Relaxed structures: R-3m Bi2Te2Se(0001) on C2/m Ga4GeO8(20-1)

4 cells of Bi2Te2Se(0001) on 3 of Ga4GeO8(20-1), with [1-210] along [132]; the film is strained by +4.8% and +3.5% in the plane and −4.5% along its normal. The learned potential PET-MAD placed the film on the substrate, for up to three pairs of terminations. DFT then relaxed up to 6 Å on each side of the interface, with the rest of the substrate held and the rest of the film rigid, and the same atoms of each slab alone.

The strained slab of R-3m Bi2Te2Se(0001) alone (24 Bi, 12 Se and 24 Te atoms), relaxed in r2SCAN+rVV10:
60
Lattice="-4.5107 -7.7177 0 4.5107 -7.7177 0 0 0 40.32" pbc="T T F"
Te 2.037 -11.797 6.894
Te -0.218 -7.938 6.894
Te 4.292 -7.941 6.898
Te 2.034 -4.08 6.894
Bi -0.221 -10.523 8.553
Bi -2.476 -6.665 8.554
Bi 2.035 -6.665 8.554
Bi -0.222 -2.807 8.556
Se -0.221 -13.105 10.324
Se -2.476 -9.247 10.325
Se 2.034 -9.245 10.325
Se -0.221 -5.388 10.327
Bi 2.03 -11.834 12.072
Bi -0.226 -7.975 12.072
Bi 4.285 -7.975 12.072
Bi 2.03 -4.116 12.072
Te -0.225 -10.558 13.74
Te -2.481 -6.699 13.74
Te 2.03 -6.699 13.74
Te -0.225 -2.841 13.74
Te -0.225 -13.101 16.728
Te -2.48 -9.243 16.728
Te 2.03 -9.243 16.728
Te -0.225 -5.384 16.728
Bi 2.03 -11.826 18.396
Bi -0.225 -7.967 18.396
Bi 4.286 -7.967 18.396
Bi 2.03 -4.109 18.396
Se -0.225 -10.543 20.159
Se -2.481 -6.685 20.159
Se 2.03 -6.685 20.159
Se -0.225 -2.826 20.159
Bi -0.225 -13.12 21.924
Bi -2.481 -9.261 21.924
Bi 2.03 -9.261 21.924
Bi -0.225 -5.402 21.924
Te 2.03 -11.845 23.592
Te -0.225 -7.986 23.592
Te 4.285 -7.986 23.592
Te 2.03 -4.127 23.592
Te -0.225 -10.529 26.579
Te -2.48 -6.67 26.579
Te 2.03 -6.67 26.579
Te -0.225 -2.811 26.579
Bi -0.225 -13.113 28.248
Bi -2.48 -9.254 28.248
Bi 2.03 -9.254 28.248
Bi -0.225 -5.395 28.248
Se 2.035 -11.843 29.994
Se -0.22 -7.984 29.994
Se 4.291 -7.984 29.994
Se 2.035 -4.125 29.994
Bi -0.221 -10.564 31.766
Bi -2.477 -6.705 31.766
Bi 2.034 -6.705 31.766
Bi -0.221 -2.846 31.766
Te -0.218 -13.15 33.426
Te -2.474 -9.291 33.426
Te 2.037 -9.291 33.426
Te -0.218 -5.432 33.426
